Relaxed surfaces of PtTe2 (P-3m1)

Miller indices refer to the conventional cell with roughly a = 4.0 Å, c = 5.2 Å. A slab's termination, or an adsorbate's site, needn't be the most stable one. Unless it was free, the lattice is the bulk crystal's, which may come from another functional.

A (0001) slab (2 Pt and 4 Te atoms), relaxed in RPBE:
6
Lattice="4.0412 0 0 -2.0206 3.4998 0 0 0 22.331" pbc="T T F"
Te 2.021 1.167 5.325
Pt 0 0 6.724
Te 0 2.333 8.124
Te 2.021 1.167 14.207
Pt 0 0 15.607
Te 0 2.333 17.006

A (0001) slab with H added as an adsorbate (1 H, 6 Pt and 12 Te atoms), relaxed in RPBE with the first 9 atoms held:
19
Lattice="0 6.9995 0 -6.0618 3.4998 0 0 0 22.331" pbc="T T F"
Te -2.021 1.167 4.075
Te -4.041 4.666 4.075
Te 0 4.666 4.075
Pt 0 0 5.474
Pt -2.021 3.5 5.474
Pt -4.041 7 5.474
Te -4.041 2.333 6.874
Te 0 2.333 6.874
Te -2.021 5.833 6.874
Te -2.016 7.573 13.001
Te -4.043 4.671 13.321
Te -6.052 8.171 13.322
H -2.016 2.407 13.573
Pt -4.035 6.977 14.705
Pt -6.059 10.477 14.705
Pt -2.017 3.63 14.759
Te -4.006 2.351 16.083
Te -0.027 2.352 16.083
Te -2.016 5.968 16.23

A (0001) slab with H added as an adsorbate (1 H, 6 Pt and 12 Te atoms), relaxed in RPBE with the first 9 atoms held:
19
Lattice="0 6.9995 0 -6.0618 3.4998 0 0 0 22.331" pbc="T T F"
Te -2.021 1.167 4.075
Te -4.041 4.666 4.075
Te 0 4.666 4.075
Pt 0 0 5.474
Pt -2.021 3.5 5.474
Pt -4.041 7 5.474
Te -4.041 2.333 6.874
Te 0 2.333 6.874
Te -2.021 5.833 6.874
Te -4.24 4.781 12.845
Te -2.089 1.218 12.968
Te -0.078 4.7 12.968
Pt -2.173 3.588 14.21
Pt -0.033 0.033 14.376
Pt -4.086 7.011 14.376
Te -4.04 2.368 15.703
Te -2.05 5.815 15.703
Te -5.881 5.729 15.992
H -4.662 5.025 16.991

A (0001) slab (6 Pt and 12 Te atoms), relaxed in RPBE with the first 9 atoms held:
18
Lattice="0 6.9995 0 -6.0618 3.4998 0 0 0 22.331" pbc="T T F"
Te -2.021 1.167 4.075
Te -4.041 4.666 4.075
Te 0 4.666 4.075
Pt 0 0 5.474
Pt -2.021 3.5 5.474
Pt -4.041 7 5.474
Te -4.041 2.333 6.874
Te 0 2.333 6.874
Te -2.021 5.833 6.874
Te -4.037 4.631 13.285
Te -6.057 8.131 13.285
Te -2.016 8.13 13.285
Pt -2.016 3.464 14.683
Pt -4.037 6.964 14.684
Pt -6.057 10.464 14.684
Te -6.058 5.798 16.083
Te -2.016 5.797 16.083
Te -4.036 9.298 16.083

A (0001) slab with O2H added as an adsorbate (1 H, 2 O, 6 Pt and 12 Te atoms), relaxed in RPBE with the first 9 atoms held:
21
Lattice="0 6.9995 0 -6.0618 3.4998 0 0 0 22.331" pbc="T T F"
Te -2.021 1.167 4.075
Te -4.041 4.666 4.075
Te 0 4.666 4.075
Pt 0 0 5.474
Pt -2.021 3.5 5.474
Pt -4.041 7 5.474
Te -4.041 2.333 6.874
Te 0 2.333 6.874
Te -2.021 5.833 6.874
Te -1.372 1.26 13.448
Te -3.499 4.753 13.523
Te -5.486 8.221 13.546
Pt -1.475 3.545 14.908
Pt -5.519 3.564 14.94
Pt -3.433 7.081 14.865
Te -3.495 2.375 16.296
Te -1.496 5.876 16.298
Te -5.606 5.854 16.382
O -0.62 1.302 17.989
H -1.758 2.418 19.033
O -0.833 2.125 19.165

A (0001) slab with O2H added as an adsorbate (1 H, 2 O, 6 Pt and 12 Te atoms), relaxed in RPBE with the first 9 atoms held:
21
Lattice="0 6.9995 0 -6.0618 3.4998 0 0 0 22.331" pbc="T T F"
Te -2.021 1.167 4.075
Te -4.041 4.666 4.075
Te 0 4.666 4.075
Pt 0 0 5.474
Pt -2.021 3.5 5.474
Pt -4.041 7 5.474
Te -4.041 2.333 6.874
Te 0 2.333 6.874
Te -2.021 5.833 6.874
Te -0.191 3.535 12.375
Te -4.268 3.62 12.455
Te -2.209 7.108 12.478
Pt -2.216 2.473 13.84
Pt -0.196 5.903 13.797
Pt -4.252 5.965 13.863
Te -2.216 4.808 15.225
Te -4.245 8.322 15.228
Te -0.218 1.379 15.298
O -5.916 6.355 16.917
O -0.822 2.75 18.001
H -0.287 2.288 18.675
